Relaxed structures from a DFT study of Mn on Al's site at the I2 stacking fault on (0001) in AlN (P63mc)

They can include metastable forms and reference structures, such as a clean host or a free molecule. Learned potentials proposed many of the starting structures, and made any amorphous part.

A guest at one site (Al119MnN120, charge -1, net moment 5 μB), relaxed in r2SCAN:
240
Lattice="9.3213 -5.3817 0 0 10.7633 0 -1.5536 -0.8969 24.9637" pbc="T T T"
N 4.661 -2.694 1.854
N 7.766 -2.69 1.854
N -0.002 -0.002 1.851
N 3.107 -0.001 1.855
N 6.217 -0.002 1.851
N 1.553 2.69 1.855
N 4.661 2.69 1.855
N 7.77 2.691 1.854
N -0.002 5.382 1.854
N 3.107 5.384 1.851
N 6.217 5.382 1.854
N 1.554 8.07 1.854
Al 6.215 -3.588 2.464
Al 1.551 -0.899 2.459
Al 4.664 -0.899 2.459
Al 7.769 -0.898 2.465
Al -0.002 1.791 2.459
Al 3.107 1.793 2.469
Al 6.217 1.791 2.459
Al 1.554 4.487 2.458
Al 4.66 4.487 2.459
Al 7.767 4.484 2.465
Al 0 7.175 2.464
Al 3.107 7.176 2.465
N 1.544 -0.902 4.339
N 4.671 -0.902 4.339
N -0.009 1.787 4.339
N 6.224 1.787 4.339
N 1.555 4.495 4.339
N 4.66 4.495 4.339
N 6.215 -3.588 4.351
N 7.772 -0.9 4.355
N 3.107 1.793 4.354
N 7.765 4.482 4.355
N 0 7.175 4.351
N 3.107 7.179 4.355
Al 4.663 -2.689 4.962
Al 7.769 -2.694 4.962
Al 0.001 0 4.957
Al 3.107 -0.014 4.958
Al 6.214 0 4.957
Al 1.542 2.697 4.958
Al 4.672 2.697 4.958
Al 7.767 2.687 4.962
Al 0.003 5.381 4.962
Al 3.107 5.38 4.957
Al 6.212 5.381 4.962
Al 1.552 8.074 4.962
N 3.107 -0.152 6.799
N 1.423 2.766 6.799
N 4.792 2.766 6.799
N 4.67 -2.712 6.855
N 7.746 -2.689 6.855
N 0 -0.001 6.852
N 6.215 -0.001 6.852
N 7.79 2.692 6.855
N -0.012 5.399 6.855
N 3.107 5.382 6.852
N 6.227 5.399 6.855
N 1.545 8.052 6.855
Al 1.559 -0.908 7.444
Al 4.656 -0.908 7.444
Al 7.767 -0.897 7.444
Al -0.006 1.803 7.444
Al 6.221 1.803 7.444
Al 1.542 4.485 7.444
Al 4.673 4.485 7.444
Al 7.769 4.485 7.444
Al 3.107 7.174 7.444
Al 6.215 -3.588 7.453
Mn 3.107 1.793 7.456
Al 0 7.175 7.453
N 7.766 -0.896 9.348
N 7.77 4.485 9.348
N 3.107 7.172 9.348
N 6.215 -3.588 9.355
N 1.554 -0.903 9.353
N 4.661 -0.903 9.353
N -0.004 1.796 9.353
N 6.219 1.796 9.353
N 1.549 4.487 9.353
N 4.666 4.487 9.353
N 0 7.175 9.355
N 3.107 1.793 9.512
Al 4.659 -2.693 9.938
Al 7.768 -2.69 9.938
Al 0.006 0.002 9.933
Al 6.209 0.002 9.933
Al 7.768 2.692 9.938
Al -0.001 5.38 9.938
Al 3.107 5.375 9.933
Al 6.216 5.38 9.938
Al 1.556 8.071 9.938
Al 3.107 0.002 9.956
Al 1.556 2.689 9.956
Al 4.659 2.689 9.956
N 4.66 -2.696 11.856
N 7.764 -2.688 11.856
N 0.003 0.001 11.853
N 3.107 -0.018 11.882
N 6.212 0.001 11.853
N 1.539 2.699 11.882
N 4.676 2.699 11.882
N 7.772 2.694 11.856
N -0.004 5.382 11.856
N 3.107 5.378 11.853
N 6.219 5.382 11.856
N 1.555 8.067 11.856
Al 7.771 -4.483 12.451
Al 3.107 -1.803 12.462
Al 6.211 -1.793 12.451
Al 1.557 0.898 12.455
Al 4.658 0.898 12.455
Al 7.765 0.899 12.451
Al -0.007 3.591 12.462
Al 3.107 3.583 12.456
Al 6.222 3.591 12.462
Al 1.553 6.274 12.451
Al 4.662 6.274 12.451
Al 0.004 8.97 12.451
N 7.77 -4.484 14.367
N 3.107 -1.801 14.376
N 6.212 -1.794 14.367
N 1.553 0.896 14.373
N 4.662 0.896 14.373
N 7.766 0.898 14.367
N -0.005 3.59 14.376
N 3.107 3.588 14.373
N 6.22 3.59 14.376
N 1.553 6.276 14.367
N 4.662 6.276 14.367
N 0.002 8.969 14.367
Al 6.215 -3.588 14.965
Al 1.555 -0.898 14.968
Al 4.659 -0.898 14.968
Al 7.764 -0.895 14.968
Al 0.001 1.795 14.968
Al 3.107 1.793 14.968
Al 6.214 1.795 14.968
Al 1.553 4.483 14.968
Al 4.662 4.483 14.968
Al 7.772 4.486 14.968
Al 0 7.175 14.965
Al 3.107 7.17 14.968
N 6.214 -3.589 16.864
N 1.554 -0.898 16.866
N 4.661 -0.898 16.866
N 7.766 -0.897 16.866
N 0 1.794 16.866
N 3.107 1.793 16.867
N 6.215 1.794 16.866
N 1.553 4.484 16.866
N 4.662 4.484 16.866
N 7.77 4.485 16.866
N 0 7.175 16.864
N 3.107 7.173 16.866
Al 7.768 -4.485 17.455
Al 3.107 -1.796 17.454
Al 6.214 -1.795 17.455
Al 1.554 0.896 17.455
Al 4.661 0.896 17.454
Al 7.768 0.897 17.455
Al -0.001 3.588 17.454
Al 3.107 3.587 17.454
Al 6.215 3.588 17.454
Al 1.553 6.277 17.455
Al 4.661 6.277 17.455
Al 0.001 8.969 17.455
N 7.768 -4.485 19.351
N 3.107 -1.795 19.35
N 6.214 -1.795 19.351
N 1.554 0.896 19.351
N 4.661 0.896 19.351
N 7.768 0.896 19.351
N 0 3.587 19.35
N 3.107 3.587 19.351
N 6.215 3.587 19.351
N 1.553 6.278 19.351
N 4.661 6.278 19.351
N 0 8.968 19.351
Al 6.214 -3.589 19.945
Al 1.554 -0.898 19.945
Al 4.661 -0.898 19.945
Al 7.768 -0.898 19.945
Al 0 1.793 19.945
Al 3.107 1.793 19.945
Al 6.214 1.793 19.944
Al 1.554 4.484 19.945
Al 4.661 4.484 19.944
Al 7.768 4.484 19.945
Al 0 7.175 19.945
Al 3.107 7.175 19.945
N 6.215 -3.589 21.838
N 1.554 -0.898 21.838
N 4.661 -0.898 21.838
N 7.768 -0.898 21.838
N 0 1.793 21.838
N 3.107 1.793 21.838
N 6.214 1.793 21.837
N 1.554 4.484 21.838
N 4.661 4.484 21.837
N 7.768 4.484 21.838
N 0 7.175 21.838
N 3.108 7.175 21.838
Al 7.768 -4.485 22.437
Al 3.107 -1.795 22.437
Al 6.215 -1.795 22.436
Al 1.554 0.896 22.437
Al 4.661 0.896 22.437
Al 7.768 0.896 22.436
Al 0 3.587 22.437
Al 3.108 3.587 22.437
Al 6.214 3.587 22.436
Al 1.554 6.278 22.436
Al 4.661 6.278 22.437
Al 0 8.969 22.437
N 7.768 -4.485 24.327
N 3.107 -1.795 24.327
N 6.215 -1.795 24.325
N 1.554 0.896 24.327
N 4.661 0.896 24.327
N 7.768 0.896 24.327
N 0 3.587 24.327
N 3.108 3.587 24.327
N 6.214 3.587 24.325
N 1.554 6.278 24.325
N 4.661 6.278 24.327
N 0 8.968 24.327
Al 6.214 -3.588 24.93
Al 1.554 -0.897 24.931
Al 4.662 -0.898 24.929
Al 7.767 -0.897 24.93
Al 0.001 1.793 24.931
Al 3.107 1.793 24.931
Al 6.215 1.794 24.93
Al 1.554 4.485 24.929
Al 4.662 4.484 24.93
Al 7.767 4.483 24.929
Al 0.001 7.174 24.93
Al 3.107 7.174 24.93

A guest at one site (Al119MnN120, charge -1, net moment 5 μB), relaxed in r2SCAN:
240
Lattice="9.3213 -5.3817 0 0 10.7633 0 -1.5536 -0.8969 24.9637" pbc="T T T"
N 4.662 -2.692 1.875
N 7.767 -2.686 1.879
N 3.112 -0.002 1.879
N 6.214 0 1.881
N 1.555 2.696 1.879
N 4.659 2.69 1.875
N 7.764 2.688 1.879
N 0 5.384 1.875
N 3.107 5.382 1.881
N 6.209 5.38 1.879
N 1.558 8.069 1.879
N 0 0 2.055
Al 6.219 -3.59 2.461
Al 1.555 -0.898 2.482
Al 4.661 -0.898 2.464
Al 7.769 -0.896 2.464
Al 0 1.796 2.482
Al 3.103 1.791 2.461
Al 6.213 1.794 2.464
Al 1.553 4.486 2.464
Al 4.66 4.484 2.464
Al 7.766 4.484 2.482
Al 0 7.181 2.461
Al 3.108 7.176 2.464
N 6.215 -3.588 4.368
N 1.573 -0.908 4.391
N 4.665 -0.898 4.367
N 7.767 -0.893 4.367
N 0 1.816 4.391
N 3.107 1.794 4.368
N 6.211 1.792 4.367
N 1.554 4.489 4.367
N 4.657 4.483 4.367
N 7.748 4.474 4.391
N 0 7.176 4.368
N 3.11 7.173 4.367
Al 0 0 4.919
Al 4.662 -2.691 4.952
Al 7.766 -2.686 4.958
Al 3.112 -0.001 4.958
Al 6.214 0 4.952
Al 1.556 2.696 4.958
Al 4.66 2.69 4.952
Al 7.765 2.687 4.958
Al 0 5.383 4.952
Al 3.107 5.382 4.952
Al 6.209 5.381 4.958
Al 1.557 8.069 4.958
N 0 0 6.841
N 4.66 -2.69 6.854
N 7.764 -2.688 6.859
N 3.112 0.002 6.859
N 6.214 0 6.854
N 1.558 2.694 6.859
N 4.662 2.692 6.854
N 7.768 2.686 6.859
N 0 5.381 6.854
N 3.107 5.382 6.854
N 6.21 5.384 6.859
N 1.554 8.068 6.859
Al 6.213 -3.587 7.443
Al 1.551 -0.896 7.431
Al 4.662 -0.897 7.443
Al 7.768 -0.896 7.442
Al 0 1.791 7.431
Al 3.109 1.795 7.443
Al 6.214 1.793 7.443
Al 1.554 4.486 7.443
Al 4.66 4.485 7.442
Al 7.77 4.486 7.431
Al 0 7.174 7.443
Al 3.108 7.175 7.442
N 6.214 -3.587 9.342
N 1.553 -0.897 9.335
N 4.662 -0.898 9.342
N 7.768 -0.896 9.341
N 0 1.794 9.335
N 3.108 1.794 9.342
N 6.213 1.794 9.342
N 1.554 4.486 9.342
N 4.66 4.484 9.342
N 7.768 4.485 9.335
N 0 7.175 9.342
N 3.108 7.175 9.341
Al 4.661 -2.691 9.932
Al 7.769 -2.691 9.928
Al 0 0 9.926
Al 3.106 -0.001 9.928
Al 6.214 0 9.932
Al 1.553 2.691 9.928
Al 4.66 2.691 9.932
Al 7.768 2.692 9.928
Al 0 5.382 9.932
Al 3.107 5.382 9.932
Al 6.215 5.381 9.928
Al 1.554 8.074 9.928
N 4.661 -2.691 11.841
N 7.768 -2.691 11.839
N 0 0 11.837
N 3.107 0 11.839
N 6.214 0 11.841
N 1.553 2.691 11.839
N 4.661 2.691 11.841
N 7.768 2.691 11.839
N 0 5.382 11.841
N 3.107 5.382 11.841
N 6.215 5.381 11.839
N 1.554 8.073 11.839
Al 7.768 -4.485 12.445
Al 3.107 -1.794 12.446
Al 6.215 -1.794 12.446
Al 1.553 0.897 12.445
Al 4.66 0.897 12.446
Al 7.768 0.898 12.447
Al 0 3.588 12.446
Al 3.107 3.588 12.446
Al 6.214 3.588 12.446
Al 1.554 6.279 12.446
Al 4.661 6.278 12.447
Al 0 8.97 12.445
N 7.768 -4.485 14.351
N 3.107 -1.794 14.351
N 6.215 -1.794 14.351
N 1.553 0.897 14.351
N 4.661 0.897 14.351
N 7.768 0.898 14.352
N 0 3.588 14.351
N 3.107 3.588 14.351
N 6.214 3.588 14.352
N 1.554 6.279 14.351
N 4.661 6.278 14.352
N 0 8.97 14.351
Al 6.215 -3.588 14.962
Al 1.554 -0.897 14.962
Al 4.661 -0.897 14.961
Al 7.768 -0.897 14.961
Al 0 1.794 14.962
Al 3.107 1.794 14.961
Al 6.214 1.794 14.962
Al 1.554 4.485 14.961
Al 4.661 4.485 14.962
Al 7.768 4.485 14.962
Al 0 7.176 14.962
Al 3.107 7.176 14.961
N 6.215 -3.587 16.852
N 1.554 -0.897 16.852
N 4.661 -0.897 16.852
N 7.768 -0.897 16.85
N 0 1.794 16.852
N 3.108 1.794 16.85
N 6.214 1.794 16.853
N 1.554 4.485 16.852
N 4.661 4.485 16.853
N 7.768 4.485 16.852
N 0 7.176 16.852
N 3.107 7.176 16.85
Al 7.768 -4.485 17.456
Al 3.108 -1.794 17.455
Al 6.215 -1.793 17.455
Al 1.555 0.898 17.453
Al 4.66 0.897 17.455
Al 7.768 0.896 17.454
Al 0 3.589 17.455
Al 3.107 3.587 17.455
Al 6.215 3.588 17.456
Al 1.554 6.279 17.455
Al 4.66 6.279 17.454
Al 0 8.97 17.456
N 7.768 -4.484 19.344
N 3.109 -1.795 19.343
N 6.215 -1.792 19.343
N 1.556 0.899 19.34
N 4.659 0.896 19.343
N 7.768 0.894 19.34
N 0 3.59 19.343
N 3.106 3.587 19.343
N 6.214 3.588 19.344
N 1.556 6.278 19.343
N 4.658 6.28 19.34
N 0 8.969 19.344
Al 6.212 -3.587 19.948
Al 1.556 -0.895 19.948
Al 0.003 1.795 19.948
Al 6.215 1.791 19.948
Al 4.659 4.487 19.948
Al 0 7.173 19.948
Al 4.661 -0.897 19.953
Al 7.768 -0.898 19.954
Al 3.108 1.794 19.954
Al 1.554 4.485 19.953
Al 7.768 4.485 19.958
Al 3.107 7.176 19.954
N 6.204 -3.583 21.829
N 1.562 -0.89 21.829
N 4.661 -0.897 21.841
N 7.768 -0.901 21.845
N 0.01 1.798 21.829
N 3.111 1.796 21.845
N 6.215 1.783 21.829
N 1.554 4.485 21.841
N 4.652 4.491 21.829
N 7.768 4.485 21.844
N -0.001 7.165 21.829
N 3.104 7.178 21.845
Al 7.768 -4.472 22.449
Al 1.553 0.897 22.447
Al 7.768 0.898 22.447
Al 6.203 3.582 22.449
Al 4.662 6.278 22.447
Al 0.011 8.963 22.449
Al 3.106 -1.791 22.452
Al 6.213 -1.796 22.452
Al 4.664 0.897 22.452
Al 0.002 3.586 22.452
Al 3.108 3.591 22.452
Al 1.551 6.278 22.452
N 7.768 -4.335 24.291
N 3.129 -1.796 24.344
N 6.205 -1.774 24.344
N 1.554 0.898 24.342
N 4.648 0.879 24.344
N 7.768 0.896 24.342
N 6.084 3.513 24.291
N 0.009 3.608 24.344
N 3.086 3.586 24.344
N 1.566 6.261 24.344
N 4.66 6.279 24.342
N 0.13 8.895 24.291
Al 6.219 -3.577 24.934
Al 1.56 -0.906 24.934
Al 4.661 -0.897 24.942
Al 7.768 -0.896 24.934
Al -0.005 1.805 24.934
Al 3.106 1.794 24.934
Al 6.203 1.793 24.934
Al 1.554 4.485 24.942
Al 4.654 4.475 24.934
Al 0.012 7.175 24.934
Al 3.108 7.175 24.934
Mn -1.553 -0.897 24.953
